Relaxed surfaces of La9Al2N8Ba (P4mm)

Miller indices refer to the conventional cell with roughly a = 3.8 Å, c = 29.3 Å. A slab's termination, or an adsorbate's site, needn't be the most stable one. Unless it was free, the lattice is the bulk crystal's, which may come from another functional.

A (110) slab with Al2BaLa9N6 beyond the crystal's formula (8 Al, 4 Ba, 36 La and 30 N atoms, net moment 5.1 μB), relaxed in r2SCAN:
78
Lattice="5.3359 0 0 0 29.3197 0 0 0 23.8039" pbc="T T F"
Ba 2.668 15.064 7.313
La 2.668 29.127 7.656
Al 0 1.939 7.905
La 2.668 3.813 7.902
Al 0 17.309 7.882
La 2.668 19.167 7.886
N 0 3.85 8.027
La 0 6.246 8.028
La 2.668 8.726 8.029
La 0 21.604 8.036
La 2.668 24.145 7.999
La 0 26.611 7.961
N 2.668 26.844 8.033
N 2.668 6.311 8.098
N 0 19.195 8.088
N 2.668 21.567 8.123
N 0 9.071 8.17
La 0 11.382 8.213
N 0 24.293 8.152
Al 2.668 17.11 10.342
Al 2.668 1.816 10.387
N 2.668 3.735 10.372
N 2.668 8.937 10.401
N 2.668 19.028 10.381
N 2.668 24.244 10.387
N 0 26.741 10.373
N 0 6.173 10.466
Ba 0 14.815 10.458
N 0 21.514 10.48
La 0 3.64 10.583
La 2.668 6.206 10.608
La 0 8.815 10.611
N 0 11.392 10.568
La 0 18.947 10.582
La 2.668 21.556 10.586
La 0 24.194 10.59
La 2.668 26.736 10.556
La 0 29.256 10.57
La 2.668 11.421 10.728
La 0 11.421 13.076
La 2.668 3.64 13.221
La 0 6.206 13.196
La 2.668 8.815 13.193
N 2.668 11.392 13.236
La 2.668 18.947 13.222
La 0 21.556 13.218
La 2.668 24.194 13.214
La 0 26.736 13.248
La 2.668 29.256 13.234
N 2.668 6.173 13.337
Ba 2.668 14.815 13.346
N 2.668 21.514 13.324
Al 0 1.816 13.417
N 0 3.735 13.432
N 0 8.937 13.403
N 0 19.028 13.423
N 0 24.244 13.417
N 2.668 26.741 13.431
Al 0 17.11 13.462
N 2.668 9.071 15.634
La 2.668 11.382 15.591
N 0 6.311 15.706
N 2.668 19.195 15.716
N 0 21.567 15.681
N 2.668 24.293 15.652
N 2.668 3.85 15.777
La 2.668 6.246 15.776
La 0 8.726 15.775
La 2.668 21.604 15.767
La 0 24.145 15.805
La 2.668 26.611 15.843
N 0 26.844 15.771
Al 2.668 1.939 15.899
La 0 3.813 15.902
Al 2.668 17.309 15.922
La 0 19.167 15.918
La 0 29.127 16.148
Ba 0 15.064 16.491

A (110) slab with BaLa9N2 beyond the crystal's formula (8 Al, 5 Ba, 45 La and 34 N atoms, net moment 4.5 μB), relaxed in r2SCAN:
92
Lattice="5.3359 0 0 0 29.3197 0 0 0 26.4719" pbc="T T F"
Ba 2.668 15.124 7.4
La 2.668 29.111 7.657
Al 0 1.781 7.946
La 2.668 3.88 7.986
La 0 6.504 8.042
La 2.668 19.179 8.004
La 0 21.76 8.043
La 2.668 24.177 8.05
La 0 26.598 8.022
N 2.668 26.84 8.022
N 2.668 6.318 8.101
La 2.668 8.815 8.091
N 2.668 21.456 8.097
N 0 24.163 8.117
N 0 8.919 8.151
La 0 11.396 8.185
N 2.668 3.785 10.387
N 0 6.247 10.435
Ba 0 14.751 10.417
N 2.668 19.01 10.413
N 0 21.467 10.435
N 2.668 24.209 10.444
N 0 26.757 10.414
Al 2.668 1.86 10.487
N 2.668 9.003 10.484
N 0 11.52 10.451
Al 2.668 17.08 10.493
La 2.668 6.315 10.639
La 0 18.933 10.645
La 2.668 21.557 10.635
La 2.668 26.697 10.613
La 0 29.256 10.588
La 0 3.743 10.658
La 0 8.927 10.677
La 2.668 11.508 10.74
La 0 24.169 10.652
Al 0 1.901 13.236
La 2.668 3.715 13.236
N 0 3.829 13.236
N 2.668 6.213 13.236
La 0 6.305 13.236
La 2.668 8.941 13.236
N 0 9.041 13.236
La 0 11.505 13.236
N 2.668 11.509 13.236
Ba 2.668 14.837 13.236
Al 0 17.044 13.236
La 2.668 18.94 13.236
N 0 18.968 13.236
N 2.668 21.447 13.236
La 0 21.524 13.236
N 0 24.171 13.236
La 2.668 24.168 13.236
La 0 26.685 13.236
N 2.668 26.752 13.236
La 2.668 29.247 13.236
La 2.668 11.508 15.732
La 0 3.743 15.813
La 2.668 6.315 15.833
La 0 8.927 15.795
La 0 18.933 15.827
La 2.668 21.557 15.837
La 0 24.169 15.82
La 2.668 26.697 15.858
La 0 29.256 15.884
Al 2.668 1.86 15.985
N 0 6.247 16.037
N 2.668 9.003 15.988
N 0 11.52 16.021
Al 2.668 17.08 15.979
N 0 21.467 16.037
N 2.668 24.209 16.028
N 2.668 3.785 16.085
Ba 0 14.751 16.055
N 2.668 19.01 16.059
N 0 26.757 16.058
N 0 8.919 18.321
La 0 11.396 18.286
N 2.668 6.318 18.37
La 0 6.504 18.429
La 2.668 8.815 18.38
N 2.668 21.456 18.375
La 0 21.76 18.429
N 0 24.163 18.355
La 2.668 24.177 18.422
La 0 26.598 18.45
N 2.668 26.84 18.449
Al 0 1.781 18.526
La 2.668 3.88 18.486
La 2.668 19.179 18.468
La 2.668 29.111 18.815
Ba 2.668 15.124 19.072

A (110) slab with Al2BaLa9N2 beyond the crystal's formula (10 Al, 5 Ba, 45 La and 34 N atoms, net moment 4.7 μB), relaxed in r2SCAN:
94
Lattice="5.3359 0 0 0 29.3197 0 0 0 26.4719" pbc="T T F"
Ba 2.668 15.169 7.158
La 2.668 29.148 7.644
Al 0 1.779 7.936
Al 0 17.287 7.883
La 2.668 19.16 7.927
La 2.668 3.864 7.99
La 0 21.725 8.028
La 2.668 24.134 8.047
La 0 26.572 8.007
N 2.668 26.901 8.035
N 2.668 6.313 8.103
La 0 6.488 8.051
La 2.668 8.798 8.096
N 2.668 21.522 8.089
N 0 24.148 8.104
N 0 8.913 8.151
La 0 11.344 8.179
Ba 0 14.773 10.304
N 2.668 3.771 10.39
N 0 6.23 10.437
N 0 11.498 10.442
Al 2.668 17.098 10.397
N 2.668 19.008 10.414
N 0 21.474 10.434
N 2.668 24.193 10.44
N 0 26.758 10.385
Al 2.668 1.843 10.495
N 2.668 8.998 10.491
La 2.668 6.301 10.644
La 2.668 21.545 10.622
La 0 24.152 10.646
La 2.668 26.677 10.611
La 0 29.245 10.574
La 0 3.724 10.664
La 0 8.912 10.687
La 2.668 11.493 10.744
La 0 18.96 10.666
Al 0 1.873 13.236
La 2.668 3.7 13.236
N 0 3.807 13.236
N 2.668 6.2 13.236
La 0 6.29 13.236
La 2.668 8.932 13.236
N 0 9.033 13.236
La 0 11.502 13.236
N 2.668 11.514 13.236
Ba 2.668 14.88 13.236
Al 0 17.045 13.236
La 2.668 18.895 13.236
N 0 18.975 13.236
N 2.668 21.401 13.236
La 0 21.528 13.236
N 0 24.175 13.236
La 2.668 24.158 13.236
La 0 26.678 13.236
N 2.668 26.731 13.236
La 2.668 29.233 13.236
La 2.668 11.493 15.728
La 0 3.724 15.808
La 2.668 6.301 15.828
La 0 8.912 15.784
La 0 18.96 15.806
La 0 24.152 15.826
La 2.668 21.545 15.85
La 2.668 26.677 15.86
La 0 29.245 15.898
Al 2.668 1.843 15.976
N 0 6.23 16.034
N 2.668 8.998 15.981
N 0 11.498 16.03
N 0 21.474 16.038
N 2.668 24.193 16.032
N 2.668 3.771 16.082
Al 2.668 17.098 16.075
N 2.668 19.008 16.058
N 0 26.758 16.087
Ba 0 14.773 16.167
N 0 8.913 18.321
La 0 11.344 18.293
N 2.668 6.313 18.369
La 0 6.488 18.421
La 2.668 8.798 18.376
N 2.668 21.522 18.383
La 0 21.725 18.443
N 0 24.148 18.368
La 2.668 24.134 18.424
N 2.668 26.901 18.437
Al 0 1.779 18.536
La 2.668 3.864 18.481
La 2.668 19.16 18.545
La 0 26.572 18.465
Al 0 17.287 18.589
La 2.668 29.148 18.828
Ba 2.668 15.169 19.314

A (110) slab (8 Al, 4 Ba, 36 La and 32 N atoms, net moment 6.1 μB), relaxed in r2SCAN:
80
Lattice="5.3359 0 0 0 29.3197 0 0 0 23.8039" pbc="T T F"
Ba 2.668 14.55 7.569
La 2.668 29.118 7.698
La 2.668 3.92 7.894
La 2.668 19.055 7.893
Al 0 2.009 7.972
La 0 6.387 8.018
La 2.668 9.032 8.006
La 0 11.474 8.034
Al 0 17.135 7.985
La 0 21.506 8.034
La 2.668 24.076 8.009
La 0 26.562 7.984
N 2.668 26.827 8.047
N 0 3.931 8.064
N 2.668 6.307 8.139
N 0 19.045 8.066
N 2.668 21.468 8.119
N 0 9.126 8.164
N 2.668 11.514 8.188
N 0 24.21 8.158
Al 2.668 17.023 10.345
Al 2.668 1.91 10.396
N 2.668 3.837 10.381
N 0 6.317 10.444
N 2.668 9.086 10.424
N 0 11.522 10.375
N 2.668 18.945 10.357
N 2.668 24.166 10.386
N 0 26.688 10.381
La 2.668 11.599 10.537
N 0 21.423 10.467
La 0 3.756 10.581
La 2.668 6.352 10.562
La 0 9.014 10.59
Ba 0 14.848 10.579
La 0 18.87 10.591
La 2.668 21.478 10.576
La 0 24.125 10.586
La 2.668 26.688 10.565
La 0 29.266 10.572
La 2.668 3.756 13.223
La 0 6.352 13.242
La 2.668 9.014 13.213
Ba 2.668 14.848 13.225
La 2.668 18.87 13.213
La 0 21.478 13.228
La 2.668 24.125 13.218
La 0 26.688 13.239
La 2.668 29.266 13.231
La 0 11.599 13.267
N 2.668 21.423 13.337
Al 0 1.91 13.408
N 0 3.837 13.423
N 2.668 6.317 13.36
N 0 9.086 13.38
N 2.668 11.522 13.429
N 0 18.945 13.447
N 0 24.166 13.418
N 2.668 26.688 13.423
Al 0 17.023 13.459
N 2.668 9.126 15.64
N 0 11.514 15.616
N 2.668 24.21 15.646
N 2.668 3.931 15.74
N 0 6.307 15.665
N 2.668 19.045 15.738
N 0 21.468 15.685
Al 2.668 2.009 15.832
La 2.668 6.387 15.785
La 0 9.032 15.798
La 2.668 11.474 15.77
Al 2.668 17.135 15.819
La 2.668 21.506 15.77
La 0 24.076 15.795
La 2.668 26.562 15.82
N 0 26.827 15.757
La 0 3.92 15.909
La 0 19.055 15.911
La 0 29.118 16.106
Ba 0 14.55 16.234

A (110) slab with Al2Ba3La9N6 beyond the crystal's formula (8 Al, 6 Ba, 36 La and 30 N atoms, net moment 9.4 μB), relaxed in r2SCAN:
80
Lattice="5.3359 0 0 0 29.3197 0 0 0 29.1398" pbc="T T F"
Ba 0 17.604 7.442
Ba 2.668 14.658 10.077
La 2.668 29.035 10.359
La 2.668 19.048 10.532
Al 0 1.925 10.639
La 2.668 3.837 10.562
N 0 3.844 10.73
La 0 6.307 10.685
La 2.668 8.945 10.662
La 0 11.393 10.681
Al 0 16.97 10.693
La 0 21.609 10.651
La 2.668 24.051 10.683
La 0 26.492 10.673
N 2.668 26.74 10.715
N 2.668 6.207 10.814
N 0 9.025 10.826
N 2.668 11.354 10.848
N 2.668 21.435 10.797
N 0 24.042 10.82
N 0 11.464 13.017
Al 2.668 16.982 13.011
N 0 26.607 13.042
Al 2.668 1.83 13.067
N 2.668 3.756 13.051
N 0 6.236 13.107
N 2.668 9.005 13.111
N 2.668 18.898 13.122
N 0 21.33 13.055
N 2.668 24.101 13.081
La 0 3.676 13.247
La 2.668 6.275 13.23
La 2.668 11.517 13.174
La 2.668 21.417 13.228
La 2.668 26.624 13.237
La 0 29.196 13.243
La 0 8.943 13.255
Ba 0 14.735 13.259
La 0 18.807 13.345
La 0 24.061 13.281
La 2.668 18.807 15.795
La 2.668 3.676 15.893
La 0 6.275 15.91
La 2.668 8.943 15.885
Ba 2.668 14.735 15.881
La 0 21.417 15.912
La 2.668 24.061 15.859
La 0 26.624 15.903
La 2.668 29.196 15.897
N 2.668 6.236 16.033
N 0 9.005 16.029
La 0 11.517 15.966
N 0 18.898 16.018
Al 0 1.83 16.073
N 0 3.756 16.089
N 2.668 11.464 16.122
Al 0 16.982 16.129
N 2.668 21.33 16.084
N 0 24.101 16.059
N 2.668 26.607 16.098
N 0 6.207 18.326
N 2.668 9.025 18.313
N 0 11.354 18.292
N 0 21.435 18.343
N 2.668 24.042 18.319
N 2.668 3.844 18.41
Al 2.668 16.97 18.446
N 0 26.74 18.425
Al 2.668 1.925 18.501
La 2.668 6.307 18.455
La 0 8.945 18.478
La 2.668 11.393 18.459
La 2.668 21.609 18.489
La 0 24.051 18.456
La 2.668 26.492 18.467
La 0 3.837 18.578
La 0 19.048 18.608
La 0 29.035 18.781
Ba 0 14.658 19.063
Ba 2.668 17.604 21.698

A (110) slab with Ba2La18N10 beyond the crystal's formula (6 Al, 5 Ba, 45 La and 34 N atoms, net moment 5 μB), relaxed in r2SCAN:
90
Lattice="5.3359 0 0 0 29.3197 0 0 0 26.4719" pbc="T T F"
Ba 2.668 15.129 7.399
La 2.668 28.921 7.624
La 2.668 3.984 8.025
La 2.668 19.143 8.01
La 0 21.722 8.047
La 0 26.542 8.041
N 2.668 26.725 7.994
N 2.668 6.346 8.139
La 0 6.543 8.078
La 2.668 8.85 8.107
N 2.668 21.407 8.103
N 0 24.084 8.129
La 2.668 24.14 8.054
N 0 8.987 8.162
La 0 11.422 8.184
N 2.668 3.816 10.382
Ba 0 14.747 10.415
N 2.668 18.993 10.425
N 0 21.445 10.45
N 0 26.753 10.449
La 0 29.279 10.445
Al 2.668 1.872 10.464
N 0 6.262 10.463
N 2.668 9.039 10.493
N 0 11.547 10.461
Al 2.668 17.064 10.508
N 2.668 24.198 10.463
La 0 3.733 10.633
La 2.668 21.538 10.642
La 2.668 26.703 10.61
La 2.668 6.343 10.667
La 0 8.956 10.69
La 2.668 11.538 10.746
La 0 18.918 10.652
La 0 24.158 10.663
Al 0 1.88 13.236
La 2.668 3.726 13.236
N 0 3.812 13.236
N 2.668 6.235 13.236
La 0 6.29 13.236
La 2.668 8.969 13.236
N 0 9.064 13.236
La 0 11.53 13.236
N 2.668 11.544 13.236
Ba 2.668 14.823 13.236
Al 0 17.029 13.236
La 2.668 18.926 13.236
N 0 18.954 13.236
N 2.668 21.448 13.236
La 0 21.51 13.236
N 0 24.173 13.236
La 2.668 24.163 13.236
La 0 26.705 13.236
N 2.668 26.782 13.236
La 2.668 29.267 13.236
La 2.668 11.538 15.726
La 0 3.733 15.839
La 2.668 6.343 15.805
La 0 8.956 15.782
La 0 18.918 15.82
La 2.668 21.538 15.83
La 0 24.158 15.809
La 2.668 26.703 15.862
Al 2.668 1.872 16.008
N 0 6.262 16.009
N 2.668 9.039 15.979
N 0 11.547 16.011
Al 2.668 17.064 15.964
N 2.668 18.993 16.047
N 0 21.445 16.022
N 2.668 24.198 16.008
N 0 26.753 16.023
La 0 29.279 16.027
N 2.668 3.816 16.09
Ba 0 14.747 16.057
N 2.668 6.346 18.333
N 0 8.987 18.31
La 0 11.422 18.288
N 0 24.084 18.343
La 2.668 3.984 18.447
La 0 6.543 18.393
La 2.668 8.85 18.365
N 2.668 21.407 18.368
La 0 21.722 18.424
La 2.668 24.14 18.418
La 0 26.542 18.431
La 2.668 19.143 18.462
N 2.668 26.725 18.478
La 2.668 28.921 18.848
Ba 2.668 15.129 19.072

A (110) slab with Ba2La18N12 beyond the crystal's formula (6 Al, 5 Ba, 45 La and 36 N atoms, net moment 3.4 μB), relaxed in r2SCAN:
92
Lattice="5.3359 0 0 0 29.3197 0 0 0 26.4719" pbc="T T F"
Ba 2.668 13.849 7.059
La 2.668 28.951 7.636
La 2.668 3.96 8.004
La 0 6.571 8.046
La 2.668 19.141 8
La 0 21.738 8.044
La 2.668 24.17 8.049
La 0 26.57 8.039
N 2.668 26.749 7.991
N 2.668 6.232 8.121
La 2.668 9.021 8.072
La 0 11.399 8.111
N 2.668 11.51 8.127
N 2.668 21.406 8.104
N 0 24.115 8.125
N 0 8.957 8.162
Ba 0 14.868 10.313
N 2.668 3.839 10.396
N 0 6.303 10.449
N 2.668 19.013 10.399
N 0 21.485 10.449
N 0 26.783 10.448
Al 2.668 1.901 10.488
N 2.668 9.08 10.488
N 0 11.553 10.458
N 2.668 24.224 10.458
La 0 29.303 10.455
La 0 3.766 10.632
La 2.668 6.374 10.627
La 2.668 11.604 10.616
Al 2.668 17.1 10.578
La 2.668 21.574 10.628
La 2.668 26.73 10.608
La 0 8.998 10.685
La 0 18.975 10.661
La 0 24.186 10.658
Al 0 1.92 13.236
La 2.668 3.767 13.236
N 0 3.861 13.236
La 0 6.314 13.236
N 2.668 6.269 13.236
La 2.668 9.043 13.236
N 0 9.171 13.236
N 2.668 11.482 13.236
La 0 11.597 13.236
Ba 2.668 14.869 13.236
Al 0 17.077 13.236
N 0 19.005 13.236
La 2.668 18.986 13.236
N 2.668 21.486 13.236
La 0 21.552 13.236
N 0 24.212 13.236
La 2.668 24.193 13.236
La 0 26.733 13.236
N 2.668 26.806 13.236
La 2.668 29.292 13.236
La 0 3.766 15.84
La 2.668 6.374 15.845
La 0 8.998 15.787
La 0 18.975 15.811
La 2.668 21.574 15.843
La 0 24.186 15.814
La 2.668 11.604 15.856
Al 2.668 17.1 15.894
La 2.668 26.73 15.864
Al 2.668 1.901 15.984
N 0 6.303 16.023
N 2.668 9.08 15.984
N 0 11.553 16.014
N 0 21.485 16.023
N 2.668 24.224 16.013
N 0 26.783 16.023
La 0 29.303 16.017
N 2.668 3.839 16.076
N 2.668 19.013 16.073
Ba 0 14.868 16.159
N 0 8.957 18.31
N 2.668 11.51 18.344
N 0 24.115 18.347
N 2.668 6.232 18.351
La 0 6.571 18.425
La 2.668 9.021 18.4
La 0 11.399 18.361
N 2.668 21.406 18.368
La 0 21.738 18.428
La 2.668 24.17 18.423
La 0 26.57 18.433
La 2.668 3.96 18.468
La 2.668 19.141 18.472
N 2.668 26.749 18.481
La 2.668 28.951 18.836
Ba 2.668 13.849 19.413

A (110) slab with BaLa9 beyond the crystal's formula (8 Al, 5 Ba, 45 La and 32 N atoms, net moment 7.5 μB), relaxed in r2SCAN:
90
Lattice="5.3359 0 0 0 29.3197 0 0 0 26.4719" pbc="T T F"
Ba 2.668 15.174 7.397
La 2.668 29.12 7.731
Al 0 1.618 7.914
La 2.668 3.446 8.026
La 2.668 19.178 8
La 0 21.75 8.037
La 2.668 24.162 8.048
La 0 26.586 8.018
N 2.668 26.826 8.047
La 0 6.615 8.083
N 2.668 21.454 8.091
N 0 24.151 8.113
N 0 9.018 8.195
La 2.668 9.013 8.187
La 0 11.486 8.226
N 2.668 3.737 10.401
N 0 6.297 10.418
Ba 0 14.787 10.431
N 2.668 19.011 10.411
N 0 21.458 10.432
N 2.668 24.189 10.443
N 0 26.746 10.408
N 2.668 9.03 10.524
N 0 11.602 10.5
Al 2.668 17.084 10.488
Al 2.668 1.811 10.644
La 0 3.765 10.638
La 0 18.93 10.642
La 2.668 21.546 10.634
La 0 24.15 10.649
La 2.668 26.663 10.623
La 0 29.224 10.614
La 2.668 6.315 10.658
La 0 8.982 10.714
La 2.668 11.577 10.765
Al 0 1.906 13.236
La 2.668 3.742 13.236
N 0 3.836 13.236
La 0 6.322 13.236
N 2.668 6.271 13.236
La 2.668 8.969 13.236
N 0 9.078 13.236
La 0 11.559 13.236
N 2.668 11.572 13.236
Ba 2.668 14.862 13.236
Al 0 17.047 13.236
La 2.668 18.931 13.236
N 0 18.967 13.236
N 2.668 21.424 13.236
La 0 21.512 13.236
La 2.668 24.145 13.236
N 0 24.15 13.236
La 0 26.657 13.236
N 2.668 26.7 13.236
La 2.668 29.195 13.236
La 2.668 11.577 15.707
Al 2.668 1.811 15.828
La 0 3.765 15.834
La 2.668 6.315 15.814
La 0 8.982 15.758
La 0 18.93 15.83
La 2.668 21.546 15.838
La 0 24.15 15.822
La 2.668 26.663 15.849
N 2.668 9.03 15.948
La 0 29.224 15.858
N 0 11.602 15.972
Ba 0 14.787 16.04
Al 2.668 17.084 15.984
N 0 21.458 16.04
N 2.668 24.189 16.029
N 2.668 3.737 16.071
N 0 6.297 16.054
N 2.668 19.011 16.061
N 0 26.746 16.064
La 0 11.486 18.245
N 0 9.018 18.277
La 2.668 9.013 18.285
La 2.668 3.446 18.446
La 0 6.615 18.389
N 2.668 21.454 18.381
La 0 21.75 18.435
N 0 24.151 18.359
La 2.668 24.162 18.423
N 2.668 26.826 18.425
La 2.668 19.178 18.472
La 0 26.586 18.454
Al 0 1.618 18.558
La 2.668 29.12 18.741
Ba 2.668 15.174 19.075

A (110) slab with La18N10 beyond the crystal's formula (6 Al, 3 Ba, 45 La and 34 N atoms, net moment 3.2 μB), relaxed in r2SCAN:
88
Lattice="5.3359 0 0 0 29.3197 0 0 0 26.4719" pbc="T T F"
La 2.668 28.93 7.613
La 2.668 3.97 8.024
La 2.668 19.109 8.038
La 0 21.719 8.049
La 2.668 24.157 8.044
La 0 26.556 8.03
N 2.668 26.729 7.982
N 2.668 6.33 8.138
La 0 6.518 8.092
La 2.668 8.82 8.119
La 0 11.319 8.119
N 2.668 21.376 8.11
N 0 24.099 8.121
N 0 8.98 8.153
Ba 0 14.884 10.029
N 2.668 3.809 10.384
N 0 11.51 10.376
N 2.668 19.017 10.439
N 0 26.774 10.44
La 0 29.292 10.433
Al 2.668 1.867 10.461
N 0 6.253 10.467
N 2.668 9.044 10.501
N 0 21.486 10.45
N 2.668 24.225 10.451
La 0 3.723 10.636
La 2.668 21.575 10.631
La 2.668 26.726 10.599
La 2.668 6.331 10.673
La 0 8.953 10.702
La 2.668 11.536 10.747
Al 2.668 17.104 10.658
La 0 18.973 10.684
La 0 24.183 10.653
Al 0 1.877 13.236
La 2.668 3.718 13.236
N 0 3.81 13.236
N 2.668 6.226 13.236
La 0 6.284 13.236
La 2.668 8.975 13.236
N 0 9.088 13.236
N 2.668 11.54 13.236
La 0 11.554 13.236
Ba 2.668 14.803 13.236
Al 0 17.052 13.236
N 0 18.992 13.236
La 2.668 19.013 13.236
N 2.668 21.532 13.236
La 0 21.564 13.236
N 0 24.214 13.236
La 2.668 24.192 13.236
La 0 26.73 13.236
N 2.668 26.812 13.236
La 2.668 29.283 13.236
La 2.668 11.536 15.725
La 0 3.723 15.836
La 2.668 6.331 15.798
La 0 8.953 15.77
Al 2.668 17.104 15.814
La 0 18.973 15.788
La 2.668 21.575 15.841
La 0 24.183 15.819
La 2.668 26.726 15.873
Al 2.668 1.867 16.011
N 0 6.253 16.005
N 2.668 9.044 15.97
N 2.668 19.017 16.033
N 0 21.486 16.022
N 2.668 24.225 16.021
N 0 26.774 16.032
La 0 29.292 16.039
N 2.668 3.809 16.088
N 0 11.51 16.096
Ba 0 14.884 16.443
N 2.668 6.33 18.334
N 0 8.98 18.319
La 2.668 3.97 18.448
La 0 6.518 18.38
La 2.668 8.82 18.353
La 0 11.319 18.353
La 2.668 19.109 18.434
N 2.668 21.376 18.362
La 0 21.719 18.423
N 0 24.099 18.351
La 2.668 24.157 18.428
La 0 26.556 18.442
N 2.668 26.729 18.49
La 2.668 28.93 18.859

A (110) slab with Al2La18N12 beyond the crystal's formula (8 Al, 3 Ba, 45 La and 36 N atoms, net moment 3.9 μB), relaxed in r2SCAN:
92
Lattice="5.3359 0 0 0 29.3197 0 0 0 26.4719" pbc="T T F"
La 2.668 29.117 7.683
Al 0 1.994 7.901
La 2.668 3.871 7.918
N 0 3.903 7.991
La 0 6.313 8.04
La 2.668 19.137 8.028
La 0 21.744 8.039
La 2.668 24.187 8.029
La 0 26.591 8.004
N 2.668 26.792 8.008
N 2.668 6.376 8.102
La 2.668 8.764 8.066
N 0 9.111 8.132
La 0 11.356 8.118
N 2.668 21.408 8.1
N 0 24.155 8.112
Ba 0 14.908 10.075
Al 2.668 1.869 10.434
N 2.668 3.789 10.394
N 0 11.468 10.412
N 2.668 19.037 10.434
N 0 21.502 10.429
N 2.668 24.231 10.432
N 0 26.75 10.413
N 0 6.258 10.473
N 2.668 9.027 10.468
La 0 29.251 10.533
La 0 3.721 10.576
La 2.668 6.273 10.645
Al 2.668 17.124 10.64
La 2.668 21.587 10.621
La 0 24.182 10.641
La 2.668 26.711 10.588
La 0 8.911 10.663
La 0 18.987 10.678
La 2.668 11.507 10.762
Al 0 1.91 13.236
La 2.668 3.685 13.236
N 0 3.826 13.236
N 2.668 6.22 13.236
La 0 6.258 13.236
La 2.668 8.924 13.236
N 0 9.074 13.236
La 0 11.501 13.236
N 2.668 11.484 13.236
Ba 2.668 14.832 13.236
Al 0 17.065 13.236
N 0 19.002 13.236
La 2.668 19.028 13.236
N 2.668 21.539 13.236
La 0 21.573 13.236
N 0 24.205 13.236
La 2.668 24.188 13.236
La 0 26.695 13.236
N 2.668 26.792 13.236
La 2.668 29.284 13.236
La 2.668 11.507 15.71
La 2.668 6.273 15.827
La 0 8.911 15.809
Al 2.668 17.124 15.831
La 0 18.987 15.794
La 0 24.182 15.831
La 0 3.721 15.896
La 2.668 21.587 15.85
La 2.668 26.711 15.884
La 0 29.251 15.938
Al 2.668 1.869 16.038
N 0 6.258 15.999
N 2.668 9.027 16.004
N 2.668 19.037 16.038
N 0 21.502 16.043
N 2.668 24.231 16.04
N 2.668 3.789 16.078
N 0 11.468 16.06
N 0 26.75 16.059
Ba 0 14.908 16.397
N 0 9.111 18.34
La 0 6.313 18.432
N 2.668 6.376 18.369
La 2.668 8.764 18.406
La 0 11.356 18.354
La 2.668 19.137 18.444
N 2.668 21.408 18.372
La 0 21.744 18.433
N 0 24.155 18.36
La 2.668 24.187 18.443
N 0 3.903 18.481
La 0 26.591 18.468
N 2.668 26.792 18.464
Al 0 1.994 18.571
La 2.668 3.871 18.554
La 2.668 29.117 18.789

A (110) slab with Al2La18N10 beyond the crystal's formula (8 Al, 3 Ba, 45 La and 34 N atoms, net moment 2.4 μB), relaxed in r2SCAN:
90
Lattice="5.3359 0 0 0 29.3197 0 0 0 26.4719" pbc="T T F"
La 2.668 29.117 7.653
Al 0 1.793 7.923
La 2.668 3.86 7.984
La 2.668 19.15 8.03
La 0 21.765 8.04
La 2.668 24.206 8.033
La 0 26.617 8.009
N 2.668 26.826 8.01
N 2.668 6.298 8.099
La 0 6.469 8.054
La 2.668 8.776 8.099
N 0 8.907 8.142
La 0 11.275 8.115
N 2.668 21.424 8.1
N 0 24.183 8.108
Ba 0 14.894 10.021
N 2.668 3.78 10.397
N 0 6.233 10.438
N 0 11.467 10.36
N 2.668 19.042 10.43
N 0 21.513 10.431
N 2.668 24.24 10.434
N 0 26.776 10.407
Al 2.668 1.859 10.491
N 2.668 9.003 10.49
La 2.668 6.298 10.644
Al 2.668 17.128 10.639
La 2.668 21.601 10.622
La 0 24.198 10.639
La 2.668 26.721 10.6
La 0 29.268 10.569
La 0 3.729 10.661
La 0 8.915 10.689
La 2.668 11.498 10.743
La 0 18.995 10.678
Al 0 1.896 13.236
La 2.668 3.71 13.236
N 0 3.824 13.236
N 2.668 6.207 13.236
La 0 6.297 13.236
La 2.668 8.938 13.236
N 0 9.06 13.236
La 0 11.523 13.236
N 2.668 11.498 13.236
Ba 2.668 14.816 13.236
Al 0 17.073 13.236
N 0 19.01 13.236
La 2.668 19.034 13.236
N 2.668 21.54 13.236
La 0 21.582 13.236
N 0 24.219 13.236
La 2.668 24.198 13.236
La 0 26.708 13.236
N 2.668 26.79 13.236
La 2.668 29.259 13.236
La 2.668 11.498 15.729
La 0 3.729 15.811
La 2.668 6.298 15.828
La 0 8.915 15.783
Al 2.668 17.128 15.832
La 0 18.995 15.794
La 0 24.198 15.833
La 2.668 21.601 15.85
La 2.668 26.721 15.872
La 0 29.268 15.903
Al 2.668 1.859 15.98
N 0 6.233 16.034
N 2.668 9.003 15.982
N 2.668 19.042 16.042
N 0 21.513 16.041
N 2.668 24.24 16.038
N 2.668 3.78 16.075
N 0 11.467 16.112
N 0 26.776 16.065
Ba 0 14.894 16.451
N 0 8.907 18.33
N 2.668 6.298 18.373
La 0 6.469 18.418
La 2.668 8.776 18.372
La 0 11.275 18.357
La 2.668 19.15 18.442
N 2.668 21.424 18.372
La 0 21.765 18.432
N 0 24.183 18.364
La 2.668 24.206 18.439
Al 0 1.793 18.549
La 2.668 3.86 18.488
La 0 26.617 18.462
N 2.668 26.826 18.462
La 2.668 29.117 18.818
